Relaxed structures from a DFT study of the reaction O-H* + O-SiCl3* → (O)2SiCl2* + HCl (later ligand exchange; following O-H* + SiCl4 → O-SiCl3* + HCl; the grafted Si is bonded to one O of the surface) on hydroxylated α-Al2O3(0001), with 15.3 bridging OH per nm²

They can include metastable forms and reference structures, such as a clean host or a free molecule. Learned potentials proposed many of the starting structures, and made any amorphous part.

A slab (Al49Cl2H19O84Si), relaxed in r2SCAN+rVV10 with the first 35 atoms held:
155
Lattice="12.5758 0 0 -6.2879 10.891 0 0 0 22.5" pbc="T T F"
Al 0.001 0 6
Al 8.085 1.556 6
Al 3.594 3.112 6
Al -0.897 4.668 6
Al 7.187 6.224 6
Al 2.696 7.78 6
Al -1.796 9.335 6
O 11.002 0.59 6.137
O 1.299 1.069 6.137
O 3.871 1.453 6.137
O 6.511 2.146 6.137
O 9.383 2.625 6.137
O -0.621 3.009 6.137
O 2.019 3.702 6.137
O 4.892 4.181 6.137
O 7.464 4.565 6.137
O -2.472 5.258 6.137
O 0.401 5.737 6.137
O 2.972 6.121 6.137
O 5.612 6.814 6.137
O -4.091 7.293 6.137
O -1.519 7.677 6.137
O 1.121 8.369 6.137
O 3.994 8.848 6.137
O 6.565 9.233 6.137
O -3.37 9.925 6.137
O -0.498 10.404 6.137
O 2.074 10.788 6.137
Al 5.39 1.038 7.002
Al 0.899 2.594 7.002
Al 8.984 4.149 7.002
Al 4.492 5.705 7.002
Al 0.001 7.261 7.002
Al -4.49 8.817 7.002
Al 3.594 10.373 7.002
Al 2.696 0.519 7.282
Al 10.778 2.074 7.278
Al 6.29 3.631 7.283
Al 1.799 5.187 7.28
Al -2.696 6.743 7.279
Al 5.392 8.298 7.281
Al 0.899 9.857 7.281
O 4.278 0.069 8.285
O 6.789 0.559 8.279
O 9.596 0.93 8.277
O -0.213 1.619 8.275
O 2.299 2.118 8.285
O 5.107 2.491 8.284
O 7.867 3.175 8.278
O 10.377 3.67 8.266
O 0.619 4.048 8.282
O 3.375 4.732 8.29
O 5.886 5.222 8.278
O 8.697 5.6 8.274
O -1.114 6.29 8.276
O 1.402 6.783 8.286
O 4.2 7.151 8.284
O 6.974 7.846 8.273
O -3.087 8.342 8.276
O -0.278 8.712 8.286
O 2.473 9.399 8.282
O 4.991 9.893 8.274
O -4.77 10.271 8.274
Al -0.91 4.661 9.134
Al -6.284 10.888 9.145
Al 8.084 1.556 9.155
Al 3.603 3.106 9.162
Al 7.188 6.223 9.154
Al 2.696 7.785 9.157
Al -1.794 9.339 9.157
Al 5.396 1.037 9.622
Al 0.89 2.587 9.606
Al 8.97 4.148 9.612
Al 4.496 5.701 9.613
Al -0.008 7.274 9.606
Al -4.481 8.817 9.607
Al 3.589 10.376 9.61
O -0.641 3.232 10.428
O 5.805 6.712 10.435
O 3.805 8.736 10.449
O 6.574 9.466 10.443
O 8.361 0.115 10.463
O 11.189 0.476 10.458
O 1.118 0.969 10.465
O 3.877 1.679 10.48
O 6.692 2.037 10.473
O 9.199 2.515 10.455
O 2.217 3.586 10.479
O 4.683 4.084 10.497
O 7.461 4.787 10.459
O -2.292 5.152 10.452
O 0.207 5.649 10.456
O 2.96 6.32 10.503
O 8.304 7.189 10.457
O -1.52 7.903 10.463
O 1.311 8.226 10.505
O -3.178 9.816 10.467
O -0.672 10.292 10.473
Al 1.757 5.158 11.292
Al 5.419 8.309 11.342
Al 2.703 0.513 11.394
Al 10.778 2.071 11.379
Al 6.293 3.641 11.426
Al -2.7 6.75 11.391
Al 0.915 9.847 11.404
Al 12.557 0.023 11.717
Al 8.063 1.58 11.725
Al -0.957 4.692 11.699
Al 7.174 6.233 11.732
Al 2.7 7.787 11.747
Al -1.803 9.355 11.732
Al 3.589 3.123 11.756
O 0.604 4.221 12.453
O 8.718 5.763 12.547
O 4.29 7.329 12.508
O 6.942 0.433 12.604
O 9.61 1.097 12.559
O -0.419 1.547 12.613
O 2.44 1.996 12.615
H 0.353 2.135 12.611
O 5.115 2.675 12.613
O 7.661 3.093 12.614
O -2.048 3.553 12.596
O 6.063 5.113 12.605
H 5.178 5.498 12.639
O -1.325 6.208 12.615
O 6.78 7.779 12.592
O -2.943 8.231 12.603
H 7.543 8.38 12.625
O -0.258 8.849 12.573
O 2.292 9.308 12.629
O 5.145 9.779 12.588
O -4.766 10.437 12.559
O -2.212 10.874 12.632
H 4.823 0.604 12.678
H 8.386 3.733 12.682
H -0.599 6.849 12.67
H 3.041 9.928 12.66
O 3.178 4.598 12.785
O 1.757 6.612 12.853
H -1.688 3.29 13.445
H 0.677 4.166 13.41
H 4.489 7.609 13.404
H 5.529 9.491 13.419
H 7.294 0.189 13.463
H 9.776 1.343 13.469
H 2.808 1.721 13.458
H 5.33 3.063 13.465
H 8.843 5.931 13.48
H -2.605 7.948 13.455
H -0.083 9.078 13.486
H -4.596 10.654 13.474
Si 2.588 5.64 13.841
Cl 3.919 6.416 15.217
Cl 1.329 4.749 15.265

A slab (Al49Cl2H19O84Si), relaxed in r2SCAN+rVV10 with the first 35 atoms held:
155
Lattice="12.5758 0 0 -6.2879 10.891 0 0 0 22.5" pbc="T T F"
Al 0.001 0 6
Al 8.085 1.556 6
Al 3.594 3.112 6
Al -0.897 4.668 6
Al 7.187 6.224 6
Al 2.696 7.78 6
Al -1.796 9.335 6
O 11.002 0.59 6.137
O 1.299 1.069 6.137
O 3.871 1.453 6.137
O 6.511 2.146 6.137
O 9.383 2.625 6.137
O -0.621 3.009 6.137
O 2.019 3.702 6.137
O 4.892 4.181 6.137
O 7.464 4.565 6.137
O -2.472 5.258 6.137
O 0.401 5.737 6.137
O 2.972 6.121 6.137
O 5.612 6.814 6.137
O -4.091 7.293 6.137
O -1.519 7.677 6.137
O 1.121 8.369 6.137
O 3.994 8.848 6.137
O 6.565 9.233 6.137
O -3.37 9.925 6.137
O -0.498 10.404 6.137
O 2.074 10.788 6.137
Al 5.39 1.038 7.002
Al 0.899 2.594 7.002
Al 8.984 4.149 7.002
Al 4.492 5.705 7.002
Al 0.001 7.261 7.002
Al -4.49 8.817 7.002
Al 3.594 10.373 7.002
Al 2.694 0.516 7.282
Al 10.776 2.072 7.283
Al 6.292 3.627 7.28
Al 1.797 5.189 7.273
Al -2.695 6.745 7.282
Al 5.392 8.3 7.278
Al 0.898 9.857 7.283
O 4.274 0.07 8.284
O 6.786 0.562 8.282
O 9.594 0.935 8.282
O -0.224 1.625 8.291
O 2.292 2.111 8.273
O 5.108 2.49 8.28
O 7.869 3.176 8.286
O 10.385 3.662 8.29
O 0.604 4.043 8.283
O 3.38 4.725 8.272
O 5.898 5.223 8.278
O 8.704 5.596 8.279
O -1.113 6.288 8.285
O 1.4 6.78 8.286
O 4.219 7.161 8.258
O 6.974 7.844 8.275
O -3.091 8.341 8.273
O -0.285 8.714 8.279
O 2.473 9.407 8.277
O 4.989 9.897 8.276
O -4.78 10.267 8.277
Al 3.6 3.098 9.141
Al 8.082 1.552 9.164
Al -0.913 4.664 9.156
Al 7.202 6.227 9.151
Al 2.716 7.804 9.154
Al -1.803 9.338 9.156
Al 6.282 10.88 9.161
Al 5.385 1.037 9.627
Al 0.876 2.566 9.599
Al 8.972 4.143 9.627
Al 4.541 5.705 9.579
Al -0.012 7.282 9.602
Al -4.502 8.822 9.614
Al 3.585 10.377 9.627
O 2.177 3.595 10.425
O 3.024 6.367 10.373
O 5.808 6.702 10.45
O 8.352 0.122 10.471
O 11.18 0.483 10.478
O 1.099 0.949 10.459
O 3.851 1.686 10.466
O 6.681 2.041 10.484
O 9.2 2.518 10.482
O -0.587 3.244 10.542
O 4.672 4.085 10.48
O 7.454 4.787 10.472
O -2.284 5.144 10.47
O 0.206 5.599 10.461
O 8.306 7.187 10.452
O -1.525 7.905 10.454
O 1.305 8.226 10.48
O 3.789 8.748 10.462
O 6.546 9.447 10.462
O -3.189 9.814 10.462
O -0.682 10.295 10.473
Al 1.876 5.249 11.071
Al 2.679 0.505 11.396
Al 10.788 2.07 11.424
Al 6.262 3.637 11.422
Al -2.701 6.76 11.382
Al 5.356 8.279 11.404
Al 0.912 9.84 11.404
Al 8.058 1.582 11.744
Al 3.538 3.138 11.729
Al 7.175 6.254 11.717
Al -1.813 9.37 11.733
Al 6.235 10.859 11.739
Al -0.935 4.718 11.76
Al 2.646 7.728 11.787
H 0.484 1.952 12.538
O 2.34 2.014 12.526
O 1.545 6.44 12.514
O 6.939 0.436 12.611
O 9.611 1.121 12.581
O -0.389 1.528 12.638
O 5.056 2.692 12.598
O 7.632 3.107 12.636
O -2.044 3.57 12.607
O 3.002 4.632 12.591
O 6 5.157 12.587
O 8.706 5.772 12.568
O -1.335 6.253 12.594
H -0.596 6.884 12.637
O 4.212 7.339 12.576
O 6.767 7.77 12.599
O -2.956 8.241 12.595
H 7.505 8.401 12.628
O -0.275 8.859 12.565
O 2.246 9.266 12.636
O 5.085 9.757 12.598
O -4.784 10.421 12.561
O -2.243 10.889 12.619
H 4.777 0.632 12.681
H 8.364 3.745 12.662
H 4.483 6.416 12.695
H 3.042 9.821 12.696
O 0.442 4.391 13.151
H -2.607 7.978 13.449
H 7.266 0.172 13.474
H 9.786 1.251 13.512
H 2.508 1.95 13.476
H 5.168 2.921 13.522
H -1.86 3.377 13.526
H 6.266 4.939 13.483
H 8.851 6.045 13.474
H -0.062 9.018 13.486
H 5.33 9.39 13.451
H -4.593 10.611 13.48
H 0.422 3.509 13.551
Si 1.893 5.228 13.655
Cl 2.25 3.532 15.147
Cl 1.986 6.564 15.245
